Relaxed point defects in CaPb3Ru4O14 (R-3m)

Each is one defect in a periodic cell, named by the atoms that it adds and removes. Nearby atoms may have rearranged, and its site needn't be the most stable one. Unless it was free, the lattice is the bulk crystal's, which may come from another functional.

One O vacancy (Ca4O55Pb12Ru16, net moment 0.2 μB), relaxed in r2SCAN:
87
Lattice="0.0048 8.39 5.9205 -7.2587 4.1908 11.8411 7.2777 4.191 11.8527" pbc="T T T"
O 0.004 1.607 3.344
O 0.003 3.965 5.177
Pb -1.81 5.215 5.928
Pb 1.818 5.209 5.916
O -2.179 2.933 6.959
O 2.224 2.934 6.975
O 0.008 6.754 6.964
O -1.393 5.008 8.426
O 1.4 4.995 8.433
Ru -1.817 3.15 8.892
Ru 1.832 3.146 8.889
Ca -3.593 6.338 8.901
Ru 0.016 6.288 8.855
O -3.625 3.721 9.306
O 3.645 3.715 9.306
O -1.439 7.556 9.325
O 1.42 7.587 9.301
O 2.286 9.71 10.735
O 0.009 5.832 10.778
O -2.231 9.687 10.755
O -3.462 6.379 11.12
O 3.462 6.394 11.11
Pb -5.428 7.346 11.847
Pb 5.433 7.344 11.846
Pb -1.723 7.374 11.805
Pb 1.734 7.345 11.859
Pb -0.009 10.403 11.893
O -5.786 5.044 12.854
O -1.403 4.998 12.912
O 1.455 5.023 12.892
O 5.851 5.031 12.886
O -3.647 8.88 12.918
O 3.678 8.876 12.921
O -5.018 7.107 14.332
O 5.022 7.094 14.349
O -2.176 7.124 14.44
O 2.189 7.14 14.415
O 0.011 10.856 14.383
Ru -1.795 5.242 14.814
Ru -5.434 5.254 14.784
Ru 5.463 5.253 14.789
Ca -7.236 8.422 14.82
Ru -3.613 8.398 14.809
Ca 0.025 8.408 14.778
Ru 3.652 8.395 14.81
O 0.018 5.799 15.264
O -5.091 9.636 15.266
O 2.184 9.646 15.268
O -2.207 9.675 15.283
O 5.074 9.663 15.261
O -1.407 11.731 16.723
O 1.443 11.746 16.72
O -5.825 11.762 16.704
O 5.889 11.771 16.692
O -3.607 7.999 16.753
O 3.642 7.986 16.751
O -0.042 8.36 16.928
Pb 1.829 9.429 17.749
Ru -3.607 6.298 17.766
Ru 3.635 6.295 17.772
Pb -1.798 9.441 17.766
Pb -3.606 12.587 17.783
Ru 0.015 12.566 17.769
Pb 3.63 12.586 17.791
O -3.604 10.431 18.54
O 3.635 10.445 18.558
O -2.142 7.149 18.774
O 2.204 7.122 18.81
O -0.002 10.92 18.814
O -1.395 9.202 20.253
O 1.405 9.189 20.296
O -3.612 13.007 20.252
O 3.655 13 20.264
Ru -1.799 7.345 20.729
Ru 1.834 7.344 20.734
Ca -3.609 10.531 20.744
Ru 0.022 10.48 20.729
Ru 1.83 13.629 20.743
O -1.457 11.733 21.196
O 1.445 11.762 21.18
O 2.218 13.857 22.646
O 0.015 10.066 22.656
O -2.158 13.848 22.654
Ru 0.022 8.387 23.679
Pb 0.019 14.668 23.704
O -0.003 12.569 24.472
O 0.021 15.09 26.179
